Relaxed structures from a DFT study of the aqueous cleavage of the Si-O bond of Si(CH=CH2)(OH)2-OSiH3 (a cluster model of a low-k film or a silane's monolayer) by F⁻; 3 further explicit waters

They can include metastable forms and fragments. Learned potentials proposed many of the starting structures.

The reactants' complex (2 C, 1 F, 14 H, 6 O and 2 Si atoms, charge -1, singlet), relaxed in B3LYP-D4 in a continuum of water:
25
pbc="F F F"
C 1.278 -2.886 -2.409
C 0.616 -2.95 -1.243
Si 0.198 -1.48 -0.209
O -1.427 -1.369 -0.069
O 0.927 -1.639 1.252
O 0.789 -0.123 -0.93
Si 0.53 1.155 -1.923
F -2.309 0.165 1.747
O 0.003 0.182 2.998
O -1.791 2.531 0.842
O 0.75 2.633 1.851
H 1.624 -1.933 -2.824
H 1.505 -3.78 -3.001
H 0.298 -3.939 -0.884
H -1.812 -0.765 0.645
H -1.91 2.517 -0.119
H 1.236 2.336 -1.373
H 1.06 0.853 -3.276
H -0.921 1.455 -2.025
H -0.919 0.181 2.624
H 0.378 1.033 2.678
H -2.039 1.613 1.154
H 0.656 -0.984 1.957
H 1.407 2.534 1.147
H -0.125 2.66 1.388

The products' complex (2 C, 1 F, 14 H, 6 O and 2 Si atoms, charge -1, singlet), relaxed in B3LYP-D4 in a continuum of water:
25
pbc="F F F"
C -2.871 1.401 -0.639
C -1.908 1.819 0.201
Si -1.251 0.806 1.599
O -1.933 -0.673 1.66
O 0.366 0.813 1.673
O 1.743 -0.023 -0.293
Si 3.092 0.732 -0.765
F -1.723 1.507 2.987
O -1.027 -2.411 -0.146
O 1.636 -2.504 0.616
O -0.256 -0.471 -1.969
H -3.338 0.415 -0.534
H -3.231 2.023 -1.466
H -1.478 2.816 0.039
H -1.626 -1.36 0.998
H 0.928 0.493 0.87
H 3.051 1.115 -2.21
H 4.312 -0.113 -0.586
H 3.333 1.993 0.002
H -0.865 -1.783 -0.892
H -0.114 -2.583 0.19
H 1.744 -1.559 0.293
H 1.77 -2.459 1.574
H -0.874 0.265 -1.833
H 0.522 -0.258 -1.371

An intermediate (2 C, 1 F, 14 H, 6 O and 2 Si atoms, charge -1, singlet), relaxed in B3LYP-D4 in a continuum of water:
25
pbc="F F F"
C -0.202 2.17 -0.11
C -1.131 1.242 -0.389
Si -1.339 -0.448 0.417
O -2.12 -0.579 1.913
O -0.849 -1.843 -0.422
O 0.229 -0.401 1.269
Si 0.617 -0.198 2.842
F -2.89 -0.632 -0.385
O 1.377 0.58 -2.725
O 2.365 -0.524 -0.411
O -0.528 -1.465 -3.168
H -0.189 3.147 -0.608
H 0.587 1.997 0.629
H -1.88 1.514 -1.146
H -3.082 -0.641 1.829
H 0.03 -2.141 -0.149
H 0.255 -1.369 3.684
H 2.094 -0.031 2.917
H -0.005 1.014 3.438
H 0.774 1.254 -2.372
H 1.78 0.189 -1.909
H 1.605 -0.449 0.222
H 3.067 0.022 -0.026
H -0.71 -1.655 -2.22
H 0.144 -0.75 -3.12

A reactant or product on its own (2 C, 8 H, 3 O and 2 Si atoms, singlet), relaxed in B3LYP-D4 in a continuum of water:
15
pbc="F F F"
C -1.118 0.999 1.695
C -0.711 -0.279 1.63
Si 0.383 -0.947 0.309
O 1.824 -1.505 0.879
O -0.372 -2.251 -0.342
O 0.685 0.202 -0.809
Si 0.195 1.122 -2.082
H -1.76 1.365 2.504
H -0.826 1.739 0.941
H -1.037 -0.968 2.422
H 2.472 -0.868 1.216
H 0.104 -2.807 -0.979
H 0.325 2.551 -1.716
H 1.055 0.826 -3.252
H -1.219 0.82 -2.415

A reactant or product on its own (2 C, 1 F, 5 H, 2 O and 1 Si atoms, singlet), relaxed in B3LYP-D4 in a continuum of water:
11
pbc="F F F"
C 1.846 -0.481 -0.131
C 0.584 -0.882 -0.353
Si -0.874 0.185 -0.047
O -1.871 -0.534 1.023
O -0.522 1.683 0.501
F -1.685 0.357 -1.444
H 2.704 -1.134 -0.329
H 2.078 0.516 0.259
H 0.414 -1.893 -0.746
H -2.694 -0.1 1.298
H 0.021 2.283 -0.031
